Relaxed crystal structures

Y2SnSe (I41/amd), relaxed in r2SCAN+rVV10:
{"group": "I4_1/amd", "origin": 2, "cell": {"a": 6.006, "c": 11.974}, "sites": [["Y", "8e", 0, 0.25, 0.1285], ["Sn", "4a", 0, 0.75, 0.125], ["Se", "4b", 0, 0.25, 0.375]]}

Y3NiSn3 (C2/m), relaxed in r2SCAN+rVV10:
{"group": "C2/m", "cell": {"a": 11.041, "b": 4.432, "c": 14.702, "beta": 109.79}, "sites": [["Y", "4i", 0.0262, 0, 0.3837], ["Y", "4i", 0.0936, 0, 0.9193], ["Y", "4i", 0.2438, 0, 0.2338], ["Ni", "4i", 0.256, 0, 0.6079], ["Sn", "4i", 0.3488, 0, 0.4587], ["Sn", "4i", 0.3677, 0, 0.9233], ["Sn", "4i", 0.4647, 0, 0.7586]]}

Y2Ir2Sn (C2/c), relaxed in r2SCAN+rVV10:
{"group": "C2/c", "cell": {"a": 10.02, "b": 5.496, "c": 7.991, "beta": 104.42}, "sites": [["Y", "8f", 0.1468, 0.157, 0.1488], ["Ir", "8f", 0.1399, 0.3596, 0.4996], ["Sn", "4e", 0, 0.6605, 0.25]]}

Y2Ir2Sn (P4/mbm), relaxed in r2SCAN+rVV10:
{"group": "P4/mbm", "cell": {"a": 7.322, "c": 3.947}, "sites": [["Y", "4g", 0.1786, 0.6786, 0], ["Ir", "4h", 0.3756, 0.8756, 0.5], ["Sn", "2b", 0, 0, 0.5]]}

Y10Sn3Te3 (P-62m), relaxed in r2SCAN+rVV10:
{"group": "P-62m", "cell": {"a": 8.983, "c": 6.307}, "sites": [["Y", "3f", 0.2469, 0, 0], ["Y", "3g", 0.7515, 0, 0.5], ["Y", "4h", "1/3", "2/3", 0.2489], ["Sn", "3f", 0.6112, 0, 0], ["Te", "3g", 0.3866, 0, 0.5]]}

Y2Sn3Sb (I41/amd), relaxed in r2SCAN+rVV10:
{"group": "I4_1/amd", "origin": 2, "cell": {"a": 4.338, "c": 33.516}, "sites": [["Y", "8e", 0, 0.25, 0.1977], ["Sn", "4a", 0, 0.75, 0.125], ["Sn", "8e", 0, 0.25, 0.0289], ["Sb", "4b", 0, 0.25, 0.375]]}

Y2Sn3Sb (Amm2), relaxed in r2SCAN+rVV10:
{"group": "Amm2", "cell": {"a": 4.283, "b": 4.354, "c": 16.729}, "sites": [["Y", "2a", 0, 0, 0.099], ["Y", "2b", 0.5, 0, 0.8958], ["Sn", "2a", 0, 0, 0.7455], ["Sn", "2b", 0.5, 0, 0.248], ["Sn", "2a", 0, 0, 0.4228], ["Sb", "2b", 0.5, 0, 0.5526]]}

LiYPtSn (F-43m), relaxed in r2SCAN+rVV10:
{"group": "F-43m", "cell": {"a": 6.678}, "sites": [["Li", "4a", 0, 0, 0], ["Y", "4c", 0.25, 0.25, 0.25], ["Pt", "4b", 0.5, 0.5, 0.5], ["Sn", "4d", 0.75, 0.75, 0.75]]}

Y3NiSn3 (Imm2), relaxed in r2SCAN+rVV10:
{"group": "Imm2", "cell": {"a": 4.337, "b": 4.322, "c": 18.757}, "sites": [["Y", "2a", 0, 0, 0], ["Y", "2b", 0, 0.5, 0.6947], ["Y", "2b", 0, 0.5, 0.3338], ["Ni", "2a", 0, 0, 0.4351], ["Sn", "2a", 0, 0, 0.5634], ["Sn", "2b", 0, 0.5, 0.8658], ["Sn", "2b", 0, 0.5, 0.1673]]}
